Relaxed surfaces of Zr4N3O (Cmmm)

Miller indices refer to the conventional cell with roughly a = 6.5 Å, b = 9.2 Å, c = 3.2 Å. A slab's termination, or an adsorbate's site, needn't be the most stable one. Unless it was free, the lattice is the bulk crystal's, which may come from another functional.

A (010) slab (9 N, 3 O and 12 Zr atoms), relaxed in r2SCAN with the first 8 atoms held:
24
Lattice="3.2521 0 0 0 6.4814 0 0 0 26.567" pbc="T T F"
Zr 1.626 3.241 12.095
N 0 1.62 12.175
N 0 4.861 12.175
Zr 1.626 0 12.255
N 1.626 0 14.472
Zr 0 1.52 14.472
O 1.626 3.241 14.472
Zr 0 4.962 14.472
N 0 1.608 7.496
N 0 4.874 7.496
Zr 1.626 0 7.701
Zr 1.626 3.241 7.685
O 1.626 0 9.915
Zr 0 1.691 9.864
N 1.626 3.241 9.868
Zr 0 4.79 9.864
Zr 1.626 0 16.703
N 0 1.607 16.764
N 0 4.875 16.764
Zr 1.626 3.241 16.856
Zr 0 1.747 18.948
Zr 0 4.734 18.948
O 1.626 0 19.022
N 1.626 3.241 19.216

A (201) slab (15 N, 5 O and 20 Zr atoms), relaxed in r2SCAN:
40
Lattice="6.4953 0 0 -0.0051 6.4953 0 0 0 24.3245" pbc="T T F"
N 4.036 4.04 7.436
N 4.052 0.795 7.484
N 0.792 4.052 7.484
O 0.801 0.801 7.563
Zr 2.477 2.479 7.689
Zr 5.622 2.479 7.711
Zr 2.475 5.624 7.711
Zr 5.594 5.598 7.724
N 2.433 2.435 9.849
Zr 4.031 4.034 9.794
Zr 0.838 0.839 9.899
Zr 4.006 0.829 9.876
N 5.667 2.409 9.887
Zr 0.826 4.007 9.876
N 2.405 5.669 9.887
O 5.681 5.686 9.943
Zr 2.373 2.375 12.07
N 0.803 0.803 12.162
N 4.05 0.803 12.162
Zr 5.719 2.381 12.162
N 0.8 4.051 12.162
O 4.048 4.051 12.162
Zr 2.376 5.721 12.162
Zr 5.723 5.727 12.254
Zr 0.767 0.768 14.425
Zr 4.094 0.778 14.449
O 2.415 2.416 14.382
N 5.691 2.433 14.438
Zr 0.775 4.095 14.449
N 2.429 5.693 14.438
Zr 4.064 4.068 14.53
N 5.663 5.667 14.475
Zr 2.502 2.504 16.601
Zr 5.621 2.478 16.613
Zr 2.473 5.623 16.613
Zr 5.619 5.624 16.636
O 0.805 0.805 16.762
N 4.049 0.812 16.841
N 0.808 4.05 16.841
N 4.059 4.062 16.889

A (130) slab (12 N, 4 O and 16 Zr atoms), relaxed in r2SCAN with the first 14 atoms held:
32
Lattice="3.2521 0 0 0 10.7531 0 0 0 27.4624" pbc="T T F"
N 0 0.483 11.654
O 1.626 5.86 11.654
Zr 1.626 9.737 12.274
Zr 0 4.304 12.389
N 1.626 2.93 13.039
N 0 8.307 13.039
Zr 0 1.556 13.688
Zr 1.626 6.876 13.804
O 1.626 0 14.424
N 0 5.377 14.424
Zr 1.626 3.877 15.043
Zr 0 9.197 15.159
N 0 2.447 15.808
N 1.626 7.823 15.808
N 0 9.017 7.775
Zr 1.626 7.824 8.264
N 0 6.235 8.922
Zr 0 10.16 9.505
Zr 1.626 4.873 9.7
N 0 3.425 10.2
N 1.626 8.789 10.218
Zr 1.626 2.005 10.933
Zr 0 7.39 10.978
Zr 1.626 1.001 16.527
Zr 0 6.387 16.519
O 1.626 4.821 17.153
N 0 10.252 17.181
Zr 0 3.285 17.795
Zr 1.626 8.848 17.874
N 1.626 2.042 18.661
Zr 0 0.529 19.078
O 1.626 9.995 19.66
